Relaxed crystal structures

NaFe(AsO4)F (C2/c), relaxed in r2SCAN+U:
{"group": "C2/c", "cell": {"a": 6.722, "b": 8.734, "c": 7.353, "beta": 115.83}, "sites": [["Na", "4e", 0, 0.3333, 0.25], ["Fe", "4a", 0, 0, 0], ["As", "4e", 0, 0.6861, 0.25], ["O", "8f", 0.1105, 0.2059, 0.6259], ["O", "8f", 0.1905, 0.433, 0.9168], ["F", "4e", 0, 0.0789, 0.25]]}

FeGaO2F2 (I41md), relaxed in r2SCAN+U:
{"group": "I4_1md", "cell": {"a": 6.461, "c": 6.215}, "sites": [["Fe", "4a", 0, 0, 0], ["Ga", "4a", 0, 0, 0.5609], ["O", "8b", 0, 0.2967, 0.0253], ["F", "8b", 0, 0.3122, 0.5555]]}

MnFeO(AsO4) (C2/c), relaxed in PBE+U:
{"group": "C2/c", "cell": {"a": 8.054, "b": 8.097, "c": 7.386, "beta": 121.81}, "sites": [["Fe", "4a", 0, 0, 0], ["Mn", "4d", 0.25, 0.25, 0.5], ["As", "4e", 0, 0.6262, 0.25], ["O", "4e", 0, 0.0923, 0.25], ["O", "8f", 0.0211, 0.7491, 0.0746], ["O", "8f", 0.8026, 0.497, 0.1368]]}

Fe2VO5 (Cc), relaxed in r2SCAN+U:
{"group": "Cc", "cell": {"a": 10.041, "b": 5.054, "c": 6.973, "beta": 110.81}, "sites": [["Fe", "4a", 0, -0.0086, 0], ["Fe", "4a", 0.1402, 0.5068, 0.2268], ["V", "4a", 0.8716, 0.5074, 0.2735], ["O", "4a", 0.0032, 0.7993, 0.2563], ["O", "4a", 0.9206, 0.3433, 0.0538], ["O", "4a", 0.0844, 0.3443, 0.4433], ["O", "4a", 0.2048, 0.145, 0.1649], ["O", "4a", 0.8177, 0.1689, 0.3448]]}
